Relaxed point defects in RbTaO3 (Pm-3m)

Each is one defect in a periodic cell, named by the atoms that it adds and removes. Nearby atoms may have rearranged, and its site needn't be the most stable one. Unless it was free, the lattice is the bulk crystal's, which may come from another functional.

Rb in place of one O atom (O35Rb13Ta12, charge +3), loosely relaxed in r2SCAN:
60
Lattice="4.0326 8.0652 4.0326 4.0326 4.0326 -8.0652 -4.0326 8.0652 -4.0326" pbc="T T T"
O 2.008 8.068 -10.063
O 0.02 10.155 -10.071
O 2.021 10.068 -8.067
O 2.066 14.096 -8.148
O 1.97 6.032 -7.986
O -2.015 10.085 -8.034
Rb 4.06 16.144 -7.997
Rb 0 11.964 -7.91
Ta 1.475 6.083 -6.07
O 1.991 7.97 -6.053
O 4.011 10.007 -6.06
Ta 5.945 10.115 -6.061
O 2.029 12.055 -6.062
O 4.032 14.106 -6.05
O 2.036 16.138 -6.06
O 1.978 4.091 -6.047
Rb 4.03 5.855 -6.009
Ta -2.059 9.999 -6.047
O 0.006 10.029 -6.008
Ta 1.976 10.092 -6.045
O 6.016 12.056 -6.049
Ta 2.029 14.144 -6.027
O 1.964 6.036 -4.118
Rb 0.018 12.097 -4.099
Rb 3.998 12.089 -4.078
O 1.953 14.105 -4.076
Rb 3.987 16.165 -4.071
Rb -0.019 4.017 -3.987
Rb 0.001 8.064 -4.018
Rb 4.078 8.096 -3.996
O 2.089 10.058 -4.021
O 6.045 10.073 -4.032
O -1.977 10.066 -3.941
O 4.037 6.038 -2.09
O 3.751 14.183 -2.051
O 2.01 4.046 -2.01
Ta 2.046 5.991 -2.021
Ta -1.96 6.102 -2.006
O -0.002 6.069 -2.041
O -1.967 8.122 -2.009
O 2.09 8.083 -2.026
Ta 2.26 10.017 -2.035
Ta -1.471 10.139 -2.01
O 0.287 10.123 -1.996
O 4.138 10.11 -2.001
Ta 6.143 10.118 -2.021
O -1.998 12.006 -2.018
O 2.025 12.11 -2.017
Ta 1.783 14.019 -1.997
O -0.106 14.058 -2.043
O 1.942 16.136 -2.011
O -0.01 2.016 -1.948
Rb -0.007 4.07 -0.051
O 2.005 6.03 -0.031
Rb 0.045 8.045 0.017
Rb 4.034 8.048 0.002
O 2.079 10.078 0.037
O 1.954 14.117 -0.012
Ta 1.999 10.127 1.99
Rb 3.987 7.97 3.906

Ta in place of one O atom (O35Rb12Ta13, charge +3), loosely relaxed in r2SCAN:
60
Lattice="4.0326 8.0652 4.0326 4.0326 4.0326 -8.0652 -4.0326 8.0652 -4.0326" pbc="T T T"
Ta 2.068 10.123 -10.001
O 0.007 10.422 -10.001
Ta -0.017 12.76 -9.646
O 1.461 13.867 -8.467
Rb -0.022 8.137 -8.086
O 2.038 10.112 -8.061
Rb 3.969 12.151 -8.072
Rb 3.999 16.15 -8.054
Rb -0.002 11.837 -7.367
Ta 1.869 6.215 -6.242
O 2.066 8.101 -6.08
O 3.992 14.149 -6.135
O 2.05 16.142 -6.093
O 5.997 16.178 -6.092
Ta -2.073 9.987 -6.031
O 4.043 10.095 -6.041
Ta 6.03 10.175 -5.96
O 2.087 12.126 -5.978
O 0.009 14.123 -5.992
O 0.017 9.95 -5.893
Ta 2.079 10.093 -5.949
Ta 2.014 14.14 -5.88
O 2.615 5.808 -4.478
O -2.083 10.101 -4.092
O 6.074 10.091 -4.051
O 6.044 14.167 -4.14
O 2.02 2.033 -4.035
Rb 0.072 4.084 -4.032
Rb 0.032 8.017 -4.015
Rb 4.06 8.071 -4.014
O 2.067 10.08 -4.02
Rb 0.03 12.111 -3.997
Rb 4.044 12.119 -4.016
O 2.035 14.15 -4.041
O -2.076 8.055 -2.155
Ta -1.868 10.263 -2.164
O 2.051 8.044 -2.066
O 6.082 12.073 -2.145
O 1.949 4.091 -1.966
O 0.01 6.089 -2.05
O 0.06 10.011 -2.017
Ta 2.062 10.06 -2.001
O 4.067 10.096 -2.009
Ta 6.031 10.106 -1.966
O 1.994 12.086 -2.027
O -0.022 14.123 -2.041
O 3.968 14.063 -2.004
O 1.986 16.128 -2.033
Ta 1.975 14.051 -1.9
Ta 2.043 6.047 -1.832
Rb -0.013 4.047 -0.02
O 1.994 6.089 0.006
Rb 4.029 8.085 0.008
O 2.027 10.103 -0.037
O 1.972 14.101 -0.013
Ta 1.985 10.155 1.94
O 1.993 4.083 1.97
O 1.983 8.097 1.979
O 4.007 10.109 1.965
Rb 4.001 8.092 3.811

Ta in place of one O atom (O35Rb12Ta13, charge +5), loosely relaxed in r2SCAN:
60
Lattice="4.0326 8.0652 4.0326 4.0326 4.0326 -8.0652 -4.0326 8.0652 -4.0326" pbc="T T T"
Ta 2.091 10.032 -10.004
O 0.007 10.394 -10.007
Ta 0.016 12.551 -9.638
O 1.388 13.818 -8.615
Rb 4.017 8.062 -8.066
Rb -0.017 8.153 -8.08
O 2.023 10.134 -8.061
Rb 3.929 12.171 -8.081
Rb 3.995 16.137 -8.055
Rb -0.022 11.911 -7.253
Ta 1.796 6.224 -6.27
O 2.208 4.058 -6.243
O 2.078 8.083 -6.072
Ta -2.12 9.979 -6.07
O 5.991 12.136 -6.089
O 3.992 14.168 -6.122
O 2.061 16.162 -6.075
O 6.008 16.186 -6.08
O 4.048 10.087 -6.03
O 2.104 12.151 -5.951
O 0.019 14.17 -5.965
O 0.074 9.941 -5.89
Ta 2.03 10.075 -5.947
Ta 5.971 10.165 -5.946
Ta 2.017 14.112 -5.813
O 2.677 5.769 -4.618
O -2.046 10.107 -4.113
O 6.04 14.16 -4.147
O 2.044 2.069 -4.041
Rb 0.095 4.106 -4.04
Rb 0.025 8.017 -4.005
Rb 4.049 8.032 -4.02
O 2.083 10.083 -4.007
O 6.064 10.082 -4.034
Rb 0.033 12.116 -3.991
Rb 4.05 12.113 -3.996
O 2.051 14.159 -4.002
O -2.192 8.083 -2.211
Ta -1.805 10.281 -2.214
O -0.002 6.12 -2.021
O 2.04 8.077 -2.044
Ta 6.028 10.02 -1.989
O 0.055 10.065 -2.018
Ta 2.097 10.066 -2.008
O 4.091 10.125 -1.998
O 2.02 12.1 -2.017
O -0.016 14.107 -2.038
O 3.987 14.126 -1.997
O 2.001 16.143 -2.045
O 1.924 4.15 -1.942
Ta 1.912 14.042 -1.88
Ta 2.029 6.07 -1.77
O 1.988 6.104 0.048
Rb 4.022 8.088 0.02
O 2.029 10.115 -0.031
O 1.978 14.098 0.001
Ta 1.948 10.104 1.924
O 2.002 4.073 1.984
O 4.019 10.115 1.953
Rb 3.996 8.066 3.749

Ta in place of one O atom (O35Rb12Ta13, charge +7), loosely relaxed in r2SCAN:
60
Lattice="4.0326 8.0652 4.0326 4.0326 4.0326 -8.0652 -4.0326 8.0652 -4.0326" pbc="T T T"
O 1.993 8.116 -10.079
O 0.005 10.46 -9.837
Ta 0.032 12.396 -9.763
O 1.279 13.776 -8.825
O 2.088 6.084 -8.129
Rb -0.022 8.174 -8.087
O 2.025 10.167 -8.056
Rb 3.935 12.185 -8.059
Rb 4.02 8.084 -8.03
Rb 4 16.121 -8.011
Rb -0.041 11.966 -7.31
Ta 1.7 6.253 -6.314
O -2.026 8.098 -6.056
O 1.993 8.104 -6.081
Ta -2.083 9.972 -6.084
O 5.976 12.131 -6.069
O 3.997 14.168 -6.067
O 2.046 16.153 -6.06
Ta 2.021 10.101 -5.961
O 4.024 10.082 -6.004
O 2.072 12.158 -5.963
O 0.026 14.177 -5.971
O 0.004 10.011 -5.88
Ta 5.955 10.169 -5.921
Ta 2.049 14.113 -5.752
O 2.879 5.776 -4.907
O 2.028 2.08 -4.03
Rb 0.109 4.103 -4.033
Rb 0.029 8.022 -4.01
Rb 4.043 8.014 -4.034
O -2.163 10.106 -4.043
O 2.068 10.087 -4.007
O 6.083 10.057 -3.999
Rb 0.041 12.129 -3.99
Rb 4.039 12.108 -3.998
O 2.047 14.155 -3.953
O -2.209 8.061 -2.343
O 6.253 12.092 -2.294
Ta -1.712 10.312 -2.235
O 0.031 6.123 -2.009
O 2.044 8.084 -2.035
Ta 2.107 10.042 -2.027
Ta 5.96 9.983 -1.995
O 0.098 10.081 -1.989
O 4.082 10.128 -1.989
O 2.016 12.096 -1.997
O -0.035 14.1 -2.015
O 3.933 14.132 -1.963
O 1.946 4.179 -1.933
Ta -1.849 5.969 -1.943
Ta 1.879 14.003 -1.849
Ta 2.075 6.076 -1.705
Rb 4.028 8.082 0.046
O 2.037 10.115 -0.019
O 1.945 14.071 0.045
O 1.997 6.103 0.1
Ta 1.998 10.103 1.893
O 2.032 4.077 2.009
O 4.009 10.127 1.968
Rb 3.985 8.053 3.668

Ta in place of one O atom (O35Rb12Ta13, charge -1), loosely relaxed in r2SCAN:
60
Lattice="4.0326 8.0652 4.0326 4.0326 4.0326 -8.0652 -4.0326 8.0652 -4.0326" pbc="T T T"
O -0.007 10.184 -10.094
Ta 0.008 12.402 -10.078
Ta 2.003 14.189 -10.078
Rb 0.014 8.096 -8.054
O 2.003 10.113 -8.054
Rb 4.022 12.123 -8.059
O 2.043 14.145 -7.996
Rb 0.012 12.117 -7.622
Ta 2.05 6.12 -6.051
O 2.122 8.068 -6.048
O 5.932 8.061 -6.043
Ta -2.011 10.107 -6.024
O 0.03 10.056 -6.01
Ta 2.046 10.106 -6.021
O 4.03 10.104 -6.044
O 2.044 12.095 -5.99
O 4.036 14.135 -6.048
Ta 2.03 14.164 -6.045
Ta 6.025 14.158 -6.04
O 2.035 16.147 -6.025
O 2.057 2.075 -4.059
O -1.994 10.095 -4.075
O 6.031 14.153 -4.098
Rb 0.001 4.044 -4.036
O 1.995 6.076 -3.979
Rb 0.006 8.066 -4.05
Rb 4.036 8.074 -4.005
O 2.04 10.073 -4.024
O 6.056 10.111 -4.038
Rb -0.009 12.108 -4.001
Rb 4.039 12.112 -4.03
O 2.027 14.124 -4.021
O 0.003 2.062 -2.066
O -0.052 14.079 -2.066
O 2.037 16.141 -2.074
O 2.005 4.044 -1.979
O -0.006 6.044 -2.008
Ta -1.985 6.053 -2.017
Ta 1.997 6.104 -2.033
O 4.046 6.092 -1.953
O -1.937 8.071 -2.017
O 2.026 8.057 -1.994
O 0.052 10 -2.026
Ta 1.966 10.106 -2
O 4.039 10.057 -2.015
Ta 5.991 10.086 -2.011
O 1.998 12.094 -2.024
O 5.977 12.12 -2.037
Ta 2.074 14.108 -2.036
O 3.979 14.051 -2.013
Rb -0.008 4.036 -0.023
O 1.979 6.048 0.021
Rb 4.029 8.087 -0.005
O 2.009 10.111 -0.024
Rb -0.017 12.132 -0.016
O 1.989 14.147 -0.014
Ta 1.994 6.073 1.979
O 1.982 8.075 1.967
O 2.003 12.119 1.992
Rb 4.032 8.053 3.579

Ta in place of one O atom (O35Rb12Ta13, charge +4, atomic moments summing to 0.8 μB), loosely relaxed in r2SCAN:
60
Lattice="4.0326 8.0652 4.0326 4.0326 4.0326 -8.0652 -4.0326 8.0652 -4.0326" pbc="T T T"
Ta 2.083 10.085 -9.996
O 0.005 10.419 -10
Ta 0.002 12.682 -9.661
O 1.426 13.846 -8.533
Rb -0.02 8.143 -8.085
Rb 4.019 8.068 -8.074
O 2.03 10.118 -8.058
Rb 3.955 12.161 -8.076
Rb 3.998 16.145 -8.051
Rb -0.011 11.872 -7.329
Ta 1.831 6.221 -6.25
O 2.064 8.09 -6.077
O 6.005 12.129 -6.087
O 3.989 14.154 -6.13
O 2.057 16.153 -6.085
O 5.997 16.182 -6.087
Ta -2.082 9.978 -6.045
O 4.04 10.086 -6.036
Ta 6.004 10.175 -5.953
O 2.092 12.13 -5.968
O 0.013 14.143 -5.984
O 0.03 9.948 -5.894
Ta 2.061 10.094 -5.944
Ta 2.021 14.132 -5.851
O 2.639 5.791 -4.54
O -2.067 10.101 -4.1
O 6.037 14.161 -4.142
O 2.028 2.046 -4.034
Rb 0.084 4.095 -4.034
Rb 0.027 8.018 -4.007
Rb 4.056 8.053 -4.017
O 2.07 10.08 -4.015
O 6.069 10.085 -4.047
Rb 0.033 12.116 -3.996
Rb 4.047 12.117 -4.008
O 2.042 14.154 -4.027
O -2.126 8.056 -2.177
Ta -1.837 10.272 -2.185
O 6.151 12.084 -2.168
O 2.045 8.061 -2.056
O 1.943 4.116 -1.957
O 0.004 6.102 -2.035
O 0.055 10.041 -2.019
Ta 2.082 10.058 -2
O 4.077 10.111 -2.005
Ta 6.032 10.07 -1.974
O 2.01 12.093 -2.025
O -0.02 14.118 -2.039
O 3.98 14.1 -2.004
O 1.99 16.132 -2.036
Ta 1.941 14.043 -1.89
Ta 2.043 6.053 -1.804
O 1.992 6.094 0.024
Rb 4.028 8.086 0.013
O 2.027 10.109 -0.035
O 1.975 14.097 -0.01
Ta 1.982 10.14 1.937
O 2 4.077 1.975
O 4.008 10.112 1.961
Rb 3.997 8.079 3.783

Ta in place of one O atom (O35Rb12Ta13, charge +6, atomic moments summing to 0.8 μB), loosely relaxed in r2SCAN:
60
Lattice="4.0326 8.0652 4.0326 4.0326 4.0326 -8.0652 -4.0326 8.0652 -4.0326" pbc="T T T"
O 1.981 8.122 -10.093
O 0.007 10.45 -9.944
Ta 0.019 12.496 -9.697
O 1.32 13.811 -8.731
Rb -0.022 8.167 -8.085
O 2.025 10.148 -8.06
Rb 3.936 12.176 -8.067
Rb 4.016 8.064 -8.046
Rb 3.999 16.132 -8.032
Rb -0.027 11.934 -7.288
Ta 1.727 6.222 -6.289
O 2.037 8.078 -6.08
Ta -2.111 9.976 -6.078
O 5.981 12.132 -6.079
O 3.997 14.168 -6.098
O 2.059 16.158 -6.066
Ta 2.018 10.075 -5.952
O 4.037 10.078 -6.02
O 2.095 12.156 -5.958
O 0.026 14.176 -5.97
O 0.05 9.963 -5.883
Ta 5.958 10.155 -5.936
Ta 2.026 14.112 -5.778
O 2.766 5.775 -4.748
O -2.081 10.108 -4.082
O 6.07 14.153 -4.12
O 2.038 2.078 -4.037
Rb 0.093 4.109 -4.03
Rb 0.032 8.014 -4.004
Rb 4.047 8.028 -4.027
O 2.08 10.081 -4.005
O 6.072 10.068 -4.019
Rb 0.044 12.121 -3.997
Rb 4.04 12.106 -4.003
O 2.05 14.157 -3.975
O -2.187 8.087 -2.267
Ta -1.731 10.279 -2.228
O 6.23 12.117 -2.249
O 0.013 6.124 -2.01
O 2.047 8.084 -2.038
Ta 6.006 10.006 -1.996
O 0.085 10.082 -1.997
Ta 2.12 10.057 -2.014
O 4.094 10.131 -1.991
O 2.021 12.099 -2.008
O -0.029 14.098 -2.031
O 3.953 14.136 -1.978
O 2.002 16.15 -2.034
O 1.931 4.166 -1.937
Ta -1.903 5.988 -1.943
Ta 1.885 14.026 -1.866
Ta 2.044 6.075 -1.738
Rb 4.023 8.086 0.034
O 2.038 10.117 -0.022
O 1.961 14.089 0.022
O 1.993 6.1 0.072
Ta 1.957 10.098 1.912
O 2.022 4.062 1.99
O 4.019 10.122 1.965
Rb 3.986 8.054 3.712

Ta in place of one Rb atom (O36Rb11Ta13, charge +4), loosely relaxed in r2SCAN:
60
Lattice="4.0326 8.0652 4.0326 4.0326 4.0326 -8.0652 -4.0326 8.0652 -4.0326" pbc="T T T"
O 0.058 10.08 -10.072
Ta 1.981 14.039 -10.056
O 2.029 16.152 -10.048
O 2.047 10.084 -8.051
Rb -0.023 12.085 -8.066
O 1.996 14.11 -8.089
O 2.314 4.08 -6.379
O 4.077 5.968 -6.225
O -1.913 8.046 -6.055
O 2.064 8.047 -6.077
Ta 2.014 10.126 -6.125
O 2.021 12.102 -6.071
O 4.058 14.137 -6.085
O 2.043 16.171 -6.109
O 0.074 6.007 -6.039
O 0.019 10.064 -6.045
O 4.08 10.095 -6.017
O 0.014 14.109 -6.049
Ta 1.916 14.094 -6.042
Ta 1.962 6.153 -5.931
Ta -1.941 10.041 -5.914
O 6.078 12.13 -5.85
Ta 7.122 12.31 -4.225
O 6.355 10.431 -4.092
O 2.016 14.141 -4.063
O 2.064 6.007 -4.043
O -2.021 6.077 -4.029
Rb 0.022 8.055 -4.02
Rb 4.046 8.078 -4.03
O -1.902 10.077 -4.001
O 2.022 10.07 -4.045
Rb 0.008 12.11 -4.029
Rb 3.901 12.109 -4.026
O 6.066 13.915 -4.05
Rb 4.054 16.111 -4.037
Ta -2.071 6.112 -2.078
Ta 1.965 10.093 -2.12
O 4.127 10.136 -2.078
O -1.944 4.018 -2.013
O 1.971 3.976 -2
O 0.041 6.05 -2.021
Ta 1.956 6.055 -1.997
O 2.052 8.046 -2.025
O -1.998 8.057 -2.023
O 0.045 10.077 -2
O 2.009 12.107 -2.01
Ta 1.961 14.147 -2.016
O 0.025 14.248 -1.987
Ta 6.03 10.008 -1.907
O -0.01 1.537 -1.527
Rb -0.012 4.007 -0.025
O 2.038 6.071 0.022
Rb 0.015 8.075 -0.005
Rb 4.031 8.092 0.006
O 2.095 10.071 0.01
O 6.027 10.102 -0.008
Rb -0.019 12.131 -0.039
Rb 4.046 12.093 -0.024
Ta 1.974 5.921 1.932
Ta 1.881 10.224 1.855

Ta in place of one Rb atom (O36Rb11Ta13, charge +3, atomic moments summing to 0.7 μB), loosely relaxed in r2SCAN:
60
Lattice="4.0326 8.0652 4.0326 4.0326 4.0326 -8.0652 -4.0326 8.0652 -4.0326" pbc="T T T"
O 0.04 10.131 -10.144
Ta 1.969 14.041 -10.06
Rb 0.019 8.051 -8.07
O -2.002 10.086 -8.073
O 2.033 10.089 -8.067
Rb -0.025 12.087 -8.063
O 2.028 14.107 -8.068
O 0.076 6.033 -6.069
O 4.075 6.004 -6.091
O -1.963 8.06 -6.053
O 2.061 8.052 -6.081
Ta 1.949 10.124 -6.119
O 2.032 12.1 -6.065
O 0.035 14.115 -6.055
O 2.057 16.14 -6.078
Ta 1.977 6.162 -5.96
O 0.041 10.075 -6.05
O 4.089 10.104 -6.037
Ta 1.957 14.077 -6.043
O 4.092 14.103 -6.034
Ta -2.072 10.091 -5.937
O 6.216 12.101 -5.854
O 2.051 6.022 -4.054
Ta 7.081 12.088 -4.068
O -1.97 6.045 -4.031
Rb -0.005 8.082 -4.036
Rb 4.055 8.09 -4.03
O -1.99 10.08 -4.011
O 2.031 10.071 -4.045
O 6.229 10.288 -4.048
Rb -0.001 12.103 -4.037
Rb 3.928 12.112 -4.031
O 6.246 13.899 -4.032
O 2.009 14.128 -4.036
O 6.259 12.092 -2.246
Ta -2.063 6.111 -2.08
Ta 1.959 10.127 -2.11
O -1.988 4.026 -2.006
O 2.02 4.01 -2.007
O 0.041 6.05 -2.024
Ta 1.97 6.08 -2.025
O 2.048 8.035 -2.033
O -1.98 8.061 -2.005
O 0.032 10.076 -2.017
O 4.101 10.102 -2.039
O -1.996 12.107 -1.995
O 2.016 12.086 -2.015
Ta 1.953 14.188 -2.002
O 0.025 1.936 -1.944
Ta 6.005 9.968 -1.885
O 0.021 14.208 -1.934
Rb -0.019 4.029 -0.018
O 2.044 6.061 0.008
Rb 0.029 8.074 0.003
Rb 4.018 8.067 0.007
O 2.054 10.064 0.004
Rb -0.01 12.105 -0.023
Rb 4.053 12.102 -0.03
Ta 1.954 5.924 1.911
Ta 1.965 10.201 1.878

One O vacancy (O77Rb26Ta26, charge +2), relaxed in r2SCAN:
129
Lattice="12.0979 4.0326 0 0 12.0979 -4.0326 4.0326 0 12.0979" pbc="T T T"
O 6.101 14.12 -4.028
O 0.033 6.056 -2.015
O 2.047 8.096 -2.017
Ta 2.097 10.059 -2.022
O 4.058 10.116 -2.017
Ta 6.114 10.08 -2.017
O 8.1 10.092 -2.017
Ta 10.127 10.057 -2.015
O 6.108 12.114 -2.017
O 10.126 12.127 -2.018
O 2.003 12.158 -2.013
O 8.13 14.147 -2.016
Ta 10.209 14.093 -2.022
O 12.134 14.135 -2.016
Rb 0.041 0.014 0.002
Rb 4.064 4.036 -0.024
Rb 8.092 4.031 -0.025
O 2.037 6.041 0
O 6.054 6.05 -0.005
O 10.145 6.051 0.037
Rb 4.042 8.072 -0.007
Rb 8.068 8.075 -0.013
Rb 12.119 8.05 0.005
O 2.043 10.092 0.001
O 6.076 10.082 0
O 10.109 10.073 -0.004
Rb 4.085 12.089 0.01
Rb 8.111 12.094 0.004
Rb 12.126 12.099 -0.001
O 10.116 14.124 -0.002
O 2.008 2.02 0.052
Ta 2.325 2.016 2.012
O 4.14 2.021 2.018
Ta 6.238 2.018 2.002
O 1.987 3.974 2.02
O 6.075 4.034 2.015
O 10.166 4.094 2.011
O 4.023 6.018 2.014
Ta 5.915 6.05 2.027
O 8.012 6.047 2.013
Ta 1.943 6.072 2.019
Ta 9.827 6.052 2.019
O 2.029 8.038 2.016
O 10.15 8.007 2.01
O 6.046 8.05 2.015
O 8.094 10.049 2.014
Ta 2.026 10.109 2.013
O 4.053 10.072 2.014
Ta 6.038 10.087 2.017
Ta 10.054 10.106 2.019
O 12.116 10.063 2.014
O 2.041 12.089 2.013
O 6.08 12.088 2.02
O 10.108 12.068 2.014
O 8.092 14.106 2.018
Ta 10.108 14.143 2.011
O 12.121 14.109 2.013
O 2.007 2.016 3.992
O 6.098 2.017 4.035
Rb 12.132 4.049 4.026
O 2.035 6.036 4.028
O 6.052 6.046 4.025
O 10.145 6.048 3.979
Rb 4.038 8.073 4.04
Rb 8.067 8.076 4.045
Rb 12.115 8.052 4.026
O 6.073 10.08 4.032
O 10.108 10.068 4.027
Rb 4.061 12.101 4.03
Rb 8.092 12.1 4.032
Rb 12.117 12.105 4.034
O 10.108 14.115 4.033
O 14.14 14.116 4.031
Rb 4.062 4.037 4.055
Rb 8.09 4.031 4.052
O 4.053 2.009 6.031
Ta 6.083 2.024 6.028
O 10.111 4.022 6.041
O 4.06 6.046 6.047
O 8.101 6.045 6.025
O 12.128 6.044 6.039
O 10.112 8.06 6.039
O 14.14 8.057 6.044
Ta 6.089 10.082 6.049
O 8.094 10.082 6.047
Ta 10.118 10.087 6.048
O 12.126 10.076 6.042
Ta 14.143 10.086 6.049
O 10.114 12.102 6.044
O 14.142 12.099 6.048
Ta 10.128 14.114 6.042
O 12.125 14.119 6.049
Ta 14.159 14.114 6.047
O 6.077 4.025 6.051
Ta 6.071 6.055 6.054
Ta 10.11 6.066 6.073
Ta 14.138 6.064 6.054
O 6.075 8.063 6.05
O 4.061 10.088 6.052
O 6.077 12.104 6.056
O 10.113 6.051 8.045
Rb 8.124 12.09 8.049
O 6.074 2.017 8.082
Rb 4.063 4.03 8.06
Rb 8.094 4.034 8.064
Rb 12.125 4.038 8.069
O 6.081 6.051 8.062
O 14.143 6.051 8.063
Rb 4.073 8.062 8.061
Rb 8.1 8.067 8.063
Rb 12.13 8.064 8.067
O 6.081 10.096 8.068
O 10.117 10.085 8.065
O 14.145 10.081 8.064
Rb 12.152 12.094 8.057
O 14.151 14.13 8.067
O 4.057 2.024 10.089
Ta 6.083 2.001 10.057
O 8.083 2.022 10.101
O 6.075 4.045 10.087
O 10.108 4.044 10.076
O 14.144 4.044 10.083
Ta 6.079 6.022 10.085
Ta 10.106 6.046 10.101
Ta 14.15 6.037 10.076
O 8.094 6.06 10.077
O 12.133 6.06 10.097
O 10.107 8.078 10.076
O 14.145 8.077 10.084

One Rb vacancy (O78Rb25Ta26, charge -1), loosely relaxed in r2SCAN:
129
Lattice="12.0979 4.0326 0 0 12.0979 -4.0326 4.0326 0 12.0979" pbc="T T T"
O 0 6.049 -2.014
O 2.013 8.068 -2.019
O 6.05 8.065 -2.014
Ta 1.985 10.109 -2.036
O 4.03 10.085 -2.017
Ta 6.037 10.083 -2.009
O 8.065 10.082 -2.013
Ta 10.081 10.085 -2.014
O 2.018 12.096 -2.013
O 6.05 12.098 -2.013
O 10.086 12.101 -2.017
O 8.068 14.12 -2.017
Ta 10.108 14.141 -2.044
O 12.096 14.113 -2.014
O 2.02 2.018 0.002
O 6.049 2.017 0.002
Rb 4.035 4.032 0.001
Rb 8.069 4.032 0.001
O 2.018 6.05 0.003
O 6.05 6.05 0.001
O 10.08 6.051 0.001
Rb 4.029 8.069 -0.001
Rb 8.066 8.066 0.002
Rb 12.101 8.062 0.002
O 2.012 10.085 -0.001
O 6.049 10.082 0.005
O 10.082 10.082 0.004
Rb 4.032 12.099 0.004
Rb 8.069 12.102 -0.001
Rb 12.1 12.096 0.002
O 10.086 14.118 -0.001
Ta 1.996 1.99 1.993
O 4.03 2.013 2.016
Ta 6.051 2.016 2.02
O 2.014 4.03 2.015
O 6.049 4.034 2.019
O 10.079 4.032 2.02
Ta 2.022 6.04 2.017
O 4.035 6.049 2.019
Ta 6.063 6.049 2.016
O 8.07 6.046 2.014
Ta 10.116 6.019 1.989
O 12.098 6.05 2.019
O 2.018 8.065 2.019
O 6.051 8.066 2.02
O 10.086 8.061 2.015
Ta 2.017 10.082 2.02
O 4.034 10.082 2.017
Ta 6.048 10.084 2.033
O 8.067 10.081 2.021
Ta 10.085 10.07 2.018
O 12.099 10.082 2.019
O 6.05 12.099 2.018
O 10.082 12.096 2.018
Ta 10.084 14.11 2.008
O 12.098 14.114 2.019
O 2.012 2.014 4.032
O 6.05 2.018 4.036
Rb 4.03 4.03 4.032
Rb 8.066 4.033 4.034
Rb 12.1 4.033 4.031
O 2.017 6.049 4.035
O 10.086 6.045 4.03
O 6.051 6.051 4.034
Rb 4.032 8.068 4.035
Rb 8.066 8.066 4.035
Rb 12.099 8.065 4.035
O 6.045 10.087 4.039
O 10.081 10.08 4.036
Rb 4.031 12.1 4.039
Rb 8.066 12.099 4.036
Rb 12.102 12.102 4.038
O 10.082 14.114 4.034
O 14.119 14.118 4.037
O 4.034 2.018 6.05
O 8.065 6.05 6.049
Ta 10.083 6.047 6.04
O 6.052 12.099 6.049
O 2.017 0 6.05
Ta 6.048 2.021 6.064
O 8.066 2.016 6.051
O 6.05 4.035 6.051
O 10.082 4.032 6.051
O 4.033 6.05 6.051
Ta 6.047 6.06 6.053
O 12.097 6.05 6.051
Ta 14.115 6.051 6.053
O 6.045 8.07 6.055
O 10.08 8.065 6.05
O 14.114 8.067 6.051
O 4.032 10.081 6.05
Ta 6.019 10.109 6.085
O 8.061 10.085 6.056
Ta 10.07 10.083 6.055
O 12.097 10.082 6.051
Ta 14.111 10.096 6.053
O 10.083 12.097 6.051
O 14.118 12.102 6.055
Ta 10.082 14.115 6.05
O 12.101 14.118 6.055
Ta 14.139 14.148 6.078
O 6.045 2.013 8.07
Rb 4.032 4.035 8.069
Rb 8.062 4.028 8.072
Rb 12.1 4.033 8.066
O 6.05 6.049 8.066
O 10.082 6.049 8.065
O 14.119 6.046 8.07
Rb 4.031 8.069 8.069
Rb 8.064 8.065 8.069
Rb 12.102 8.063 8.071
O 6.05 10.08 8.067
O 10.082 10.082 8.069
O 14.114 10.081 8.067
Rb 8.062 12.099 8.07
Rb 12.097 12.099 8.069
O 14.111 14.112 8.067
O 4.035 2.018 10.083
Ta 6.022 1.988 10.114
O 8.064 2.011 10.087
O 6.045 4.03 10.087
O 10.082 4.034 10.083
O 14.113 4.034 10.082
Ta 6.051 6.047 10.084
O 8.067 6.049 10.083
Ta 10.093 6.048 10.08
O 12.102 6.046 10.087
Ta 14.144 6.027 10.11
O 14.118 8.063 10.089
